Relaxed structures: Pmn21 Ag3PSe4(010) on P63/mmc Li3As(10-10)

2 cells of Ag3PSe4(010) on 3 of Li3As(10-10), with [100] along [0001]; the film is strained by −2.8% and −4.4% in the plane and +3.9% along its normal. The learned potential PET-MAD placed the film on the substrate, for up to three pairs of terminations. DFT then relaxed up to 6 Å on each side of the interface, with the rest of the substrate held and the rest of the film rigid, and the same atoms of each slab alone.

The interface (48 Ag, 36 As, 108 Li, 16 P and 64 Se atoms), relaxed in r2SCAN+rVV10:
272
Lattice="0 7.748 0 -13.0349 0 0 0 0 64.8" pbc="T T F"
Li -13.028 5.811 6.707
Li -8.683 5.811 6.707
Li -4.338 5.811 6.707
Li -10.86 0.576 8.014
Li -6.515 0.576 8.014
Li -2.17 0.576 8.014
Li -10.865 3.29 8.014
Li -6.52 3.29 8.014
Li -2.175 3.29 8.014
As -10.857 5.806 7.954
As -6.512 5.806 7.954
As -2.167 5.806 7.954
As -13.033 1.934 9.03
As -8.688 1.934 9.03
As -4.343 1.934 9.03
Li -8.693 4.53 9.171
Li -4.348 4.53 9.171
Li -0.004 4.53 9.171
Li -13.032 7.086 9.175
Li -8.687 7.086 9.175
Li -4.342 7.086 9.175
Li -10.862 1.93 10.377
Li -6.517 1.93 10.377
Li -2.172 1.93 10.377
Li -10.861 5.807 10.428
Li -6.516 5.807 10.428
Li -2.171 5.807 10.428
Li -8.692 0.654 11.638
Li -4.347 0.654 11.638
Li -0.002 0.654 11.638
Li -8.691 3.219 11.636
Li -4.346 3.219 11.636
Li -0.001 3.219 11.636
As -13.033 5.811 11.663
As -8.688 5.811 11.663
As -4.343 5.811 11.663
As -10.862 1.937 12.881
As -6.517 1.937 12.881
As -2.172 1.937 12.881
Li -10.862 4.527 12.881
Li -6.517 4.527 12.881
Li -2.172 4.527 12.881
Li -10.862 7.095 12.881
Li -6.517 7.095 12.881
Li -2.172 7.095 12.881
Li -8.69 1.937 14.135
Li -4.345 1.937 14.135
Li 0 1.937 14.135
Li -8.69 5.811 14.135
Li -4.345 5.811 14.135
Li 0 5.811 14.135
Li -10.862 0.653 15.389
Li -6.517 0.653 15.389
Li -2.172 0.653 15.389
Li -10.862 3.221 15.389
Li -6.517 3.221 15.389
Li -2.172 3.221 15.389
As -10.862 5.811 15.389
As -6.517 5.811 15.389
As -2.172 5.811 15.389
As -8.69 1.937 16.643
As -4.345 1.937 16.643
As 0 1.937 16.643
Li -8.69 4.527 16.643
Li -4.345 4.527 16.643
Li 0 4.527 16.643
Li -8.69 7.095 16.643
Li -4.345 7.095 16.643
Li 0 7.095 16.643
Li -10.862 1.937 17.898
Li -6.517 1.937 17.898
Li -2.172 1.937 17.898
Li -10.862 5.811 17.898
Li -6.517 5.811 17.898
Li -2.172 5.811 17.898
Li -8.69 0.653 19.152
Li -4.345 0.653 19.152
Li 0 0.653 19.152
Li -8.69 3.221 19.152
Li -4.345 3.221 19.152
Li 0 3.221 19.152
As -8.69 5.811 19.152
As -4.345 5.811 19.152
As 0 5.811 19.152
As -10.862 1.937 20.406
As -6.517 1.937 20.406
As -2.172 1.937 20.406
Li -10.862 4.527 20.406
Li -6.517 4.527 20.406
Li -2.172 4.527 20.406
Li -10.862 7.095 20.406
Li -6.517 7.095 20.406
Li -2.172 7.095 20.406
Li -8.69 1.937 21.66
Li -4.345 1.937 21.66
Li 0 1.937 21.66
Li -8.69 5.811 21.66
Li -4.345 5.811 21.66
Li 0 5.811 21.66
Li -10.862 0.653 22.915
Li -6.517 0.653 22.915
Li -2.172 0.653 22.915
Li -10.862 3.221 22.915
Li -6.517 3.221 22.915
Li -2.172 3.221 22.915
As -10.862 5.811 22.915
As -6.517 5.811 22.915
As -2.172 5.811 22.915
As -8.704 1.934 24.117
As -4.32 1.955 24.136
Li -8.646 4.551 24.134
Li -4.35 4.569 24.123
As 0 1.921 24.212
Li -0.04 4.53 24.172
Li -12.999 7.056 24.202
Li -8.748 7.087 24.225
Li -4.319 7.114 24.212
Li -6.519 1.885 25.281
Li -10.822 1.761 25.396
Li -2.198 1.903 25.416
Li -10.861 5.587 25.397
Li -2.18 5.815 25.488
Li -6.509 5.919 25.481
Li -8.643 3.207 26.48
Li -4.423 3.276 26.486
Li -12.982 3.226 26.642
Li -0.07 0.594 26.675
As -13.007 5.776 26.709
As -8.729 5.782 26.718
Li -8.576 0.628 26.792
Li -4.36 0.693 26.797
As -4.326 5.818 26.853
Li -10.867 7.082 27.571
As -6.512 2.013 27.678
Li -6.62 4.561 27.76
As -10.731 1.905 27.905
As -2.227 1.955 27.943
Li -10.819 4.504 28.015
Li -2.054 4.504 27.968
Li -2.194 7.116 28.053
Li -6.371 7.208 28.083
Li -8.52 2.501 29.084
Li -4.624 2.84 29.081
Li -12.872 1.902 29.16
Ag -10.23 0.509 29.997
Se -6.669 4.016 30.31
Ag -2.784 1.502 30.425
Se -0.692 4.034 30.429
Se -7.41 7.528 30.377
Se -0.733 7.515 30.37
Se -10.682 6.032 31.421
P -12.908 5.811 31.548
Ag -9.025 3.944 31.639
Ag -3.046 4.218 31.61
P -6.421 5.945 31.581
Se -4.267 6.473 31.572
Ag -6.937 1.864 31.826
Ag -0.16 1.87 31.929
Se -10.453 1.951 32.463
Se -4.144 2.07 32.575
Se -7.421 5.789 33.588
Se -0.841 5.822 33.563
Ag -10.189 5.833 34.058
Ag -3.677 5.817 34.073
Se -7.323 1.949 34.41
Se -0.805 1.959 34.449
P -9.549 1.95 34.495
P -3.019 1.956 34.5
Ag -12.653 4.253 35.213
Ag -6.135 4.253 35.213
Ag -12.651 7.419 35.212
Ag -6.134 7.419 35.212
Se -10.148 0.188 35.688
Se -3.631 0.188 35.688
Se -10.153 3.729 35.689
Se -3.636 3.729 35.689
Se -6.891 4.06 37.807
Se -0.373 4.06 37.807
Se -6.893 7.603 37.801
Se -0.375 7.603 37.801
Ag -9.392 0.374 38.286
Ag -2.874 0.374 38.286
Ag -9.396 3.545 38.284
Ag -2.878 3.545 38.284
P -12.795 5.834 39.01
P -6.278 5.834 39.01
Se -10.583 5.833 39.06
Se -4.066 5.833 39.06
Ag -6.814 1.955 39.342
Ag -0.297 1.955 39.342
Se -10.589 1.955 39.963
Se -4.071 1.955 39.963
Se -7.327 5.832 40.979
Se -0.809 5.832 40.979
Ag -10.067 5.832 41.601
Ag -3.55 5.832 41.601
P -9.536 1.96 41.928
Se -7.324 1.961 41.882
P -3.019 1.96 41.928
Se -0.807 1.961 41.882
Ag -12.653 4.253 42.66
Ag -6.135 4.253 42.66
Ag -12.651 7.419 42.658
Ag -6.134 7.419 42.658
Se -10.148 0.188 43.135
Se -3.631 0.188 43.135
Se -10.153 3.729 43.136
Se -3.636 3.729 43.136
Se -6.893 7.603 45.247
Se -0.375 7.603 45.247
Se -6.891 4.06 45.254
Se -0.373 4.06 45.254
Ag -9.392 0.374 45.732
Ag -2.874 0.374 45.732
Ag -9.396 3.545 45.73
Ag -2.878 3.545 45.73
P -12.795 5.834 46.457
Se -10.583 5.833 46.506
P -6.278 5.834 46.457
Se -4.066 5.833 46.506
Ag -6.814 1.955 46.788
Ag -0.297 1.955 46.788
Se -10.589 1.955 47.409
Se -4.071 1.955 47.409
Se -7.327 5.832 48.426
Se -0.809 5.832 48.426
Ag -10.067 5.832 49.047
Ag -3.55 5.832 49.047
Se -7.324 1.961 49.328
Se -0.807 1.961 49.328
P -9.536 1.96 49.374
P -3.019 1.96 49.374
Ag -12.653 4.253 50.106
Ag -6.135 4.253 50.106
Ag -12.651 7.419 50.105
Ag -6.134 7.419 50.105
Se -10.148 0.188 50.581
Se -3.631 0.188 50.581
Se -10.153 3.729 50.582
Se -3.636 3.729 50.582
Se -6.891 4.06 52.7
Se -0.373 4.06 52.7
Se -6.893 7.603 52.694
Se -0.375 7.603 52.694
Ag -9.392 0.374 53.179
Ag -2.874 0.374 53.179
Ag -9.396 3.545 53.177
Ag -2.878 3.545 53.177
P -12.77 5.834 53.848
P -6.253 5.834 53.848
Se -10.559 5.832 53.95
Se -4.041 5.832 53.95
Ag -6.867 1.953 54.296
Ag -0.349 1.953 54.296
Se -10.557 1.959 54.945
Se -4.039 1.959 54.945
Se -7.323 5.833 55.799
Se -0.806 5.833 55.799
Ag -9.981 5.837 56.529
Ag -3.464 5.837 56.529
P -9.508 1.961 56.943
Se -7.294 1.956 56.873
P -2.99 1.961 56.943
Se -0.776 1.956 56.873
Ag -12.32 4.176 56.999
Ag -5.803 4.176 56.999
Ag -12.321 7.482 57.015
Ag -5.803 7.482 57.015
Se -10.098 0.193 58.158
Se -3.581 0.193 58.158
Se -10.101 3.731 58.154
Se -3.583 3.731 58.154

The strained slab of Pmn21 Ag3PSe4(010) alone (48 Ag, 16 P and 64 Se atoms), relaxed in r2SCAN+rVV10:
128
Lattice="0 7.748 0 -13.0349 0 0 0 0 40.96" pbc="T T F"
Se -6.809 4.055 6.519
Se -0.292 4.055 6.519
Se -6.807 7.616 6.52
Se -0.29 7.616 6.52
Ag -9.06 3.615 7.644
Ag -2.543 3.615 7.644
Ag -9.058 0.3 7.651
Ag -2.541 0.3 7.651
P -12.759 5.835 7.729
P -6.242 5.835 7.729
Se -10.539 5.832 7.83
Se -4.022 5.832 7.83
Ag -6.74 1.962 8.114
Ag -0.223 1.962 8.114
Se -10.592 1.96 8.869
Se -4.074 1.96 8.869
Se -7.283 5.836 9.728
Se -0.766 5.836 9.728
Ag -10.106 5.834 10.406
Ag -3.589 5.834 10.406
Se -7.293 1.963 10.7
Se -0.775 1.963 10.7
P -9.51 1.961 10.809
P -2.992 1.961 10.809
Ag -12.644 4.254 11.499
Ag -6.126 4.254 11.499
Ag -12.642 7.421 11.498
Ag -6.125 7.421 11.498
Se -10.139 0.19 11.974
Se -3.622 0.19 11.974
Se -10.145 3.73 11.975
Se -3.627 3.73 11.975
Se -6.882 4.061 14.093
Se -0.364 4.061 14.093
Se -6.884 7.605 14.087
Se -0.366 7.605 14.087
Ag -9.383 0.375 14.572
Ag -2.865 0.375 14.572
Ag -9.387 3.546 14.57
Ag -2.869 3.546 14.57
P -12.787 5.835 15.296
Se -10.575 5.834 15.346
P -6.269 5.835 15.296
Se -4.057 5.834 15.346
Ag -6.805 1.956 15.628
Ag -0.288 1.956 15.628
Se -10.58 1.957 16.249
Se -4.062 1.957 16.249
Se -7.318 5.834 17.265
Se -0.8 5.834 17.265
Ag -10.059 5.833 17.887
Ag -3.541 5.833 17.887
P -9.527 1.962 18.214
Se -7.315 1.963 18.168
P -3.01 1.962 18.214
Se -0.798 1.963 18.168
Ag -12.644 4.254 18.946
Ag -6.126 4.254 18.946
Ag -12.642 7.421 18.944
Ag -6.125 7.421 18.944
Se -10.139 0.19 19.421
Se -3.622 0.19 19.421
Se -10.145 3.73 19.422
Se -3.627 3.73 19.422
Se -6.882 4.061 21.54
Se -0.364 4.061 21.54
Se -6.884 7.605 21.534
Se -0.366 7.605 21.534
Ag -9.383 0.375 22.018
Ag -2.865 0.375 22.018
Ag -9.387 3.546 22.017
Ag -2.869 3.546 22.017
P -12.787 5.835 22.743
P -6.269 5.835 22.743
Se -10.575 5.834 22.792
Se -4.057 5.834 22.792
Ag -6.805 1.956 23.074
Ag -0.288 1.956 23.074
Se -10.58 1.957 23.695
Se -4.062 1.957 23.695
Se -7.318 5.834 24.712
Se -0.8 5.834 24.712
Ag -10.059 5.833 25.333
Ag -3.541 5.833 25.333
Se -7.315 1.963 25.614
Se -0.798 1.963 25.614
P -9.527 1.962 25.66
P -3.01 1.962 25.66
Ag -12.644 4.254 26.392
Ag -6.126 4.254 26.392
Ag -12.642 7.421 26.391
Ag -6.125 7.421 26.391
Se -10.139 0.19 26.867
Se -3.622 0.19 26.867
Se -10.145 3.73 26.868
Se -3.627 3.73 26.868
Se -6.882 4.061 28.986
Se -0.364 4.061 28.986
Se -6.884 7.605 28.98
Se -0.366 7.605 28.98
Ag -9.383 0.375 29.465
Ag -2.865 0.375 29.465
Ag -9.387 3.546 29.463
Ag -2.869 3.546 29.463
P -12.761 5.836 30.134
P -6.244 5.836 30.134
Se -10.55 5.833 30.237
Se -4.032 5.833 30.237
Ag -6.858 1.955 30.582
Ag -0.34 1.955 30.582
Se -10.548 1.96 31.231
Se -4.03 1.96 31.231
Se -7.314 5.835 32.085
Se -0.797 5.835 32.085
Ag -9.972 5.838 32.815
Ag -3.455 5.838 32.815
P -9.499 1.962 33.229
Se -7.285 1.957 33.159
P -2.981 1.962 33.229
Se -0.767 1.957 33.159
Ag -12.311 4.178 33.285
Ag -5.794 4.178 33.285
Ag -12.312 7.483 33.301
Ag -5.795 7.483 33.301
Se -10.089 0.194 34.445
Se -3.572 0.194 34.445
Se -10.092 3.732 34.44
Se -3.575 3.732 34.44
